Relaxed surfaces of Ga2V4O9 (P-3c1)

Miller indices refer to the conventional cell with roughly a = 5.0 Å, c = 13.8 Å. A slab's termination, or an adsorbate's site, needn't be the most stable one. Unless it was free, the lattice is the bulk crystal's, which may come from another functional.

A (0001) slab (8 Ga, 36 O and 16 V atoms), relaxed in r2SCAN with the first 24 atoms held:
60
Lattice="5.0039 0 0 0 8.7059 0 0 0 27.7145" pbc="T T F"
V 2.498 1.502 11.38
V 5 5.855 11.38
V 0.004 2.988 11.788
V 2.506 7.341 11.788
O 1.696 0.164 12.744
O 4.006 1.531 12.738
O 1.746 2.885 12.74
O 4.198 4.517 12.744
O 1.504 5.884 12.738
O 4.248 7.237 12.74
Ga 4.982 0.09 13.595
Ga 2.48 4.443 13.595
V 2.464 1.533 14.119
V 4.966 5.886 14.119
O 3.498 0.102 15.004
O 0.748 1.433 14.961
O 3.25 3.125 15.047
O 0.996 4.455 15.004
O 3.25 5.786 14.961
O 0.748 7.478 15.047
V 4.966 3.025 15.889
V 2.464 7.378 15.889
Ga 4.982 0.114 16.412
Ga 2.48 4.467 16.412
V 2.519 1.469 7.768
V 0.018 5.822 7.768
O 1.55 0.029 8.14
O 4.052 4.382 8.14
O 4.231 1.435 8.175
O 1.706 3.005 8.2
O 1.729 5.788 8.175
O 4.208 7.358 8.2
V 0.032 2.96 9.118
V 2.534 7.313 9.118
Ga 0.019 0.053 9.467
Ga 2.521 4.406 9.467
O 0.77 1.576 10.415
O 3.471 2.99 10.411
O 0.823 4.325 10.41
O 3.272 5.929 10.415
O 0.969 7.343 10.411
O 3.325 8.678 10.41
O 1.682 0.055 17.297
O 4.236 1.66 17.29
O 1.53 3.022 17.29
O 4.184 4.408 17.297
O 1.734 6.013 17.29
O 4.032 7.375 17.29
V 2.495 1.58 18.365
V 4.997 5.933 18.365
V 4.998 3.05 18.603
V 2.496 7.403 18.603
O 3.255 0.183 19.598
O 0.945 1.656 19.601
O 3.353 2.932 19.59
O 0.753 4.535 19.598
O 3.446 6.008 19.601
O 0.851 7.285 19.59
Ga 0.019 0.146 19.731
Ga 2.521 4.499 19.731

A (01-12) slab (16 Ga, 72 O and 32 V atoms), relaxed in r2SCAN:
120
Lattice="5.0039 0 0 0 16.1409 0 0 0 27.9383" pbc="T T F"
O 4.205 6.474 7.323
O 3.3 14.545 7.323
O 4.212 1.102 7.377
O 3.34 3.758 7.383
O 3.294 9.172 7.377
O 4.166 11.829 7.383
V 2.626 0.208 7.724
V 4.88 8.278 7.724
Ga 4.912 2.852 7.821
V 2.696 5.523 7.783
Ga 2.594 10.923 7.821
V 4.809 13.593 7.783
O 1.495 1.717 8.332
O 1.008 4.359 8.322
O 1.55 7.088 8.349
O 1.007 9.788 8.332
O 1.493 12.43 8.322
O 0.952 15.158 8.349
V 0.04 5.984 9.135
V 2.461 14.055 9.135
Ga 0.036 0.505 9.154
V 2.491 3.266 9.185
Ga 2.466 8.576 9.154
V 0.011 11.336 9.185
O 4.234 2.438 9.63
O 3.296 5.143 9.624
O 4.222 7.851 9.565
O 3.271 10.509 9.63
O 4.21 13.213 9.624
O 3.284 15.921 9.565
O 0.792 0.638 10.923
O 1.71 8.709 10.923
O 1.732 3.345 10.998
O 0.811 6.002 10.952
O 0.77 11.415 10.998
O 1.691 14.073 10.952
V 0.011 2.516 11.371
Ga 2.511 5.237 11.381
V 4.999 7.863 11.383
V 2.491 10.587 11.371
Ga 4.994 13.307 11.381
V 2.506 15.934 11.383
O 3.978 4.073 12.15
O 3.477 6.749 12.133
O 3.527 12.144 12.15
O 4.029 14.819 12.133
O 3.5 1.407 12.154
O 4.006 9.478 12.154
V 0.017 0.243 12.84
V 2.485 8.314 12.84
Ga 2.51 2.885 12.9
V 0.02 5.556 12.854
Ga 4.995 10.955 12.9
V 2.481 13.627 12.854
O 0.787 2.096 13.243
O 1.728 4.785 13.238
O 1.715 10.167 13.244
O 0.774 12.855 13.238
O 0.74 7.448 13.256
O 1.761 15.519 13.256
O 4.217 0.252 14.695
O 3.242 2.97 14.683
O 4.23 5.633 14.701
O 3.289 8.322 14.695
O 4.263 11.04 14.683
O 3.276 13.704 14.701
Ga 0.009 7.533 15.038
Ga 2.493 15.604 15.038
V 4.986 2.104 15.098
V 2.522 4.862 15.084
V 2.519 10.175 15.098
V 4.983 12.932 15.084
O 1.504 0.941 15.784
O 0.975 3.67 15.805
O 1.476 6.345 15.788
O 0.998 9.011 15.784
O 1.527 11.74 15.806
O 1.025 14.415 15.788
V 2.497 2.555 16.555
Ga 0.009 5.182 16.558
V 2.513 7.902 16.568
V 0.005 10.625 16.555
Ga 2.492 13.253 16.558
V 4.993 15.972 16.568
O 4.234 7.074 16.94
O 3.272 15.144 16.94
O 4.212 1.709 17.016
O 3.313 4.416 16.987
O 3.294 9.78 17.016
O 4.193 12.487 16.986
O 0.794 5.275 18.315
O 1.732 7.98 18.308
O 1.708 13.346 18.315
O 0.769 16.05 18.308
O 1.72 2.567 18.373
O 0.782 10.638 18.373
Ga 4.967 1.842 18.784
V 2.542 4.434 18.803
V 4.992 7.153 18.753
Ga 2.538 9.913 18.784
V 4.963 12.504 18.803
V 2.513 15.223 18.753
O 3.509 0.631 19.607
O 4.052 3.331 19.589
O 3.51 6.059 19.616
O 3.997 8.701 19.606
O 3.454 11.401 19.589
O 3.995 14.129 19.616
Ga 2.41 7.566 20.118
Ga 0.092 15.636 20.118
V 2.378 2.14 20.215
V 0.194 4.896 20.155
V 0.124 10.21 20.215
V 2.307 12.966 20.155
O 0.792 1.246 20.561
O 1.703 3.944 20.616
O 0.838 6.66 20.555
O 1.71 9.317 20.561
O 0.798 12.014 20.615
O 1.664 14.73 20.555

A (10-14) slab (16 Ga, 72 O and 32 V atoms), relaxed in r2SCAN:
120
Lattice="5.0039 0 0 0 22.2494 0 0 0 25.2857" pbc="T T F"
O 1.425 12.869 7.33
O 3.478 1.653 7.439
O 3.619 8.968 7.515
O 1.009 7.612 8.013
O 4.443 19.24 8.009
O 0.834 0.454 8.149
O 4.333 4.361 8.129
O 0.574 15.581 8.062
O 4.098 11.794 8.153
V 0.018 13.591 8.229
V 4.922 2.374 8.308
Ga 4.783 10.125 8.49
V 4.989 17.422 8.476
V 0.053 6.148 8.582
Ga 0.041 21.073 8.551
V 2.498 8.401 8.668
V 2.353 12.254 8.739
O 1.879 17.698 8.688
V 2.513 1.059 8.811
O 1.586 10.256 8.92
Ga 2.252 15.789 8.905
V 2.67 19.512 8.927
Ga 2.705 4.577 9.037
O 3.191 14.173 9.004
O 3.281 21.438 8.999
O 1.733 2.957 9.089
O 3.26 6.574 9.1
O 0.901 13.045 9.942
O 3.964 16.786 9.925
O 4.045 1.845 10.021
O 1.115 5.501 9.98
O 3.968 9.298 9.995
O 1.022 20.355 9.954
O 1.729 8.217 10.716
O 1.749 0.803 10.819
O 3.204 11.936 10.773
O 1.732 15.738 10.76
O 3.27 19.282 10.783
O 3.336 4.495 10.858
V 2.432 10.148 10.95
V 2.548 21.241 10.946
V 2.464 13.846 10.979
V 2.539 2.676 11.076
Ga 2.516 6.503 11.083
Ga 2.54 17.541 11.156
Ga 4.94 12.42 11.494
Ga 0.03 1.243 11.578
V 0.068 4.925 11.639
V 0.001 8.717 11.592
V 4.973 16.108 11.558
V 4.974 19.82 11.628
O 0.714 10.657 11.746
O 0.803 18.023 11.726
O 4.248 6.863 11.787
O 4.19 14.327 11.777
O 4.272 21.739 11.818
O 0.809 3.167 11.878
O 1.561 5.87 12.63
O 1.437 13.287 12.6
O 1.534 20.664 12.609
O 3.566 2.096 12.685
O 3.442 9.513 12.656
O 3.469 16.968 12.677
O 4.194 12.216 13.407
O 0.813 1.055 13.508
O 4.289 4.725 13.54
O 0.755 8.52 13.499
O 0.731 15.894 13.467
V 4.935 10.457 13.647
O 4.2 19.609 13.559
V 5.001 6.666 13.693
Ga 4.973 14.14 13.707
V 0.029 17.812 13.657
V 0.03 21.524 13.727
Ga 0.063 2.963 13.791
Ga 2.463 20.091 14.129
Ga 2.486 8.88 14.203
V 2.464 12.707 14.21
V 2.539 1.537 14.306
V 2.57 5.235 14.336
V 2.456 16.391 14.339
O 1.667 10.888 14.428
O 1.799 3.447 14.513
O 3.254 14.58 14.466
O 1.733 18.35 14.502
O 3.271 21.894 14.525
O 3.274 7.165 14.569
O 4.102 2.338 15.344
O 1.035 6.084 15.291
O 3.888 9.882 15.306
O 0.958 13.538 15.265
O 3.981 17.277 15.331
O 1.039 20.846 15.36
O 1.743 8.809 16.186
Ga 2.297 10.806 16.248
O 3.269 12.426 16.196
O 1.812 1.209 16.282
O 1.722 16.193 16.286
O 3.416 5.126 16.366
V 2.333 18.12 16.358
Ga 2.751 21.843 16.38
V 2.649 3.128 16.546
V 2.49 14.323 16.474
V 2.505 6.981 16.617
O 3.124 19.933 16.596
V 4.949 9.235 16.703
Ga 4.962 16.558 16.734
Ga 0.22 5.258 16.795
V 0.014 20.21 16.809
V 0.08 13.009 16.978
V 4.985 1.791 17.056
O 0.905 3.588 17.132
O 4.169 14.928 17.137
O 0.67 11.022 17.157
O 4.429 22.05 17.224
O 3.993 7.771 17.273
O 0.56 18.392 17.277
O 1.384 6.414 17.77
O 1.525 13.73 17.847
O 3.578 2.513 17.956

A (01-11) slab (24 Ga, 108 O and 48 V atoms), relaxed in r2SCAN with the first 74 atoms held:
180
Lattice="10.0415 0 0 -2.3752 14.3703 0 0 0 28.0704" pbc="T T F"
Ga 2.556 5.938 11.55
Ga 7.577 5.938 11.55
V -0.006 0.691 11.672
V 5.015 0.691 11.672
O -0.619 14.113 11.827
O 4.401 14.113 11.827
O 4.083 4.554 11.986
O 9.104 4.554 11.986
O 1.824 9.42 12.015
O 6.845 9.42 12.015
V 0.095 8.492 12.252
V 5.116 8.492 12.252
Ga 2.536 3.254 12.403
Ga 7.556 3.254 12.403
O 0.818 2.397 12.532
O 5.839 2.397 12.532
O 3.542 7.186 12.634
O 8.563 7.186 12.634
O 0.873 12.04 12.78
O 5.894 12.04 12.78
V 2.628 11.142 12.877
V 7.649 11.142 12.877
V 0.051 5.889 13.104
V 5.072 5.889 13.104
O 1.806 4.991 13.201
O 6.827 4.991 13.201
O -0.863 9.845 13.348
O 4.158 9.845 13.348
O 4.236 0.264 13.45
O 9.257 0.264 13.45
Ga 0.144 13.777 13.579
Ga 5.165 13.777 13.579
V 2.584 8.539 13.73
V 7.605 8.539 13.73
O 0.855 7.611 13.967
O 5.876 7.611 13.967
O -1.404 12.477 13.996
O 3.617 12.477 13.996
O 3.299 2.918 14.154
O 8.319 2.918 14.154
V 0.04 1.97 14.31
V 5.06 1.97 14.31
Ga 0.123 11.092 14.431
Ga 5.144 11.092 14.431
O 1.859 10.237 14.572
O 6.879 10.237 14.572
O 1.599 0.662 14.7
O 6.62 0.662 14.7
O -0.718 5.559 14.826
O 4.303 5.559 14.826
V 2.532 4.642 15.004
V 7.552 4.642 15.004
V 2.675 13.719 15.107
V 7.696 13.719 15.107
O 0.903 12.802 15.285
O 5.924 12.802 15.285
O 0.962 3.328 15.411
O 5.982 3.328 15.411
O 3.348 8.124 15.539
O 8.369 8.124 15.539
Ga 0.063 7.269 15.68
Ga 5.084 7.269 15.68
V 2.521 2.021 15.801
V 7.542 2.021 15.801
O 4.283 1.073 15.957
O 9.304 1.073 15.957
O 1.59 5.884 16.115
O 6.611 5.884 16.115
O -0.669 10.75 16.145
O 4.352 10.75 16.145
V 2.622 9.822 16.381
V 7.643 9.822 16.381
Ga 0.042 4.584 16.532
Ga 5.063 4.584 16.532
O 3.432 5.542 7.357
O 8.452 5.542 7.357
O 1.478 3.654 7.735
O 6.499 3.654 7.735
Ga -0.031 4.733 7.842
Ga 4.99 4.733 7.842
O -0.703 8.248 7.963
O 4.318 8.248 7.963
V 2.779 7.227 8.197
V 7.799 7.227 8.197
O 1.075 6.072 8.528
O 6.096 6.072 8.528
O -1.604 10.815 8.703
O 3.417 10.815 8.703
V 2.46 4.537 8.848
V 7.481 4.537 8.848
V -0.047 9.856 8.803
V 4.974 9.856 8.803
O 4.097 3.713 9.141
O 9.118 3.713 9.141
O 1.651 8.591 9.128
O 6.671 8.592 9.128
O -0.671 13.35 9.394
O 4.35 13.35 9.394
V 0.067 7.345 9.643
V 5.088 7.345 9.643
Ga 2.753 12.42 9.582
Ga 7.774 12.421 9.582
O 3.351 6.31 9.835
O 8.372 6.31 9.835
O 1.109 11.182 9.769
O 6.13 11.182 9.769
O 0.867 1.656 10.107
O 5.888 1.656 10.107
V 2.369 0.639 10.209
V 7.39 0.639 10.209
Ga 2.565 9.792 10.29
Ga 7.586 9.792 10.29
O 1.69 13.757 10.435
O 6.71 13.757 10.435
O -0.698 9.001 10.484
O 4.323 9.002 10.484
O 1.785 4.252 10.646
O 6.806 4.252 10.646
V -0.008 3.229 10.808
V 5.013 3.229 10.808
V 0.162 12.421 10.937
V 5.183 12.421 10.937
O -1.626 11.508 11.191
O 3.395 11.508 11.191
O 3.463 1.968 11.271
O 8.484 1.968 11.271
O 0.833 6.824 11.401
O 5.854 6.824 11.401
O 3.358 3.701 16.665
O 8.379 3.701 16.665
O 1.046 8.507 16.794
O 6.067 8.507 16.794
O -1.628 13.362 16.843
O 3.393 13.362 16.843
V 0.164 12.451 17.055
V 5.185 12.451 17.055
O -0.746 6.289 17.385
O 4.275 6.289 17.385
V 2.531 7.237 17.394
V 7.552 7.237 17.394
O 1.754 1.52 17.542
O 6.775 1.52 17.542
O 1.682 11.094 17.571
O 6.702 11.094 17.571
Ga -0.005 0.712 17.725
Ga 5.016 0.712 17.724
V -0.051 9.863 17.802
V 4.97 9.863 17.802
O 3.431 8.839 17.985
O 8.452 8.839 17.985
O 0.83 4.15 18.227
O 5.85 4.15 18.227
O 1.134 13.671 18.243
O 6.155 13.671 18.243
V 2.604 3.199 18.419
V 7.625 3.199 18.419
Ga 2.757 12.45 18.435
Ga 7.777 12.45 18.435
O -0.675 11.486 18.634
O 4.346 11.486 18.634
O 1.689 6.721 18.811
O 6.71 6.721 18.811
O 4.091 1.9 18.901
O 9.112 1.9 18.901
V 2.388 0.623 19.216
V 7.409 0.623 19.216
V 0.072 5.767 19.156
V 5.093 5.767 19.156
O -1.565 14.05 19.314
O 3.456 14.05 19.314
O 3.572 4.467 19.565
O 8.593 4.467 19.565
V 0.206 3.312 19.883
V 5.226 3.312 19.883
O 1.734 2.26 20.03
O 6.755 2.26 20.03
O 0.822 4.895 20.739
O 5.843 4.895 20.739
Ga 2.599 5.743 20.903
Ga 7.62 5.743 20.903
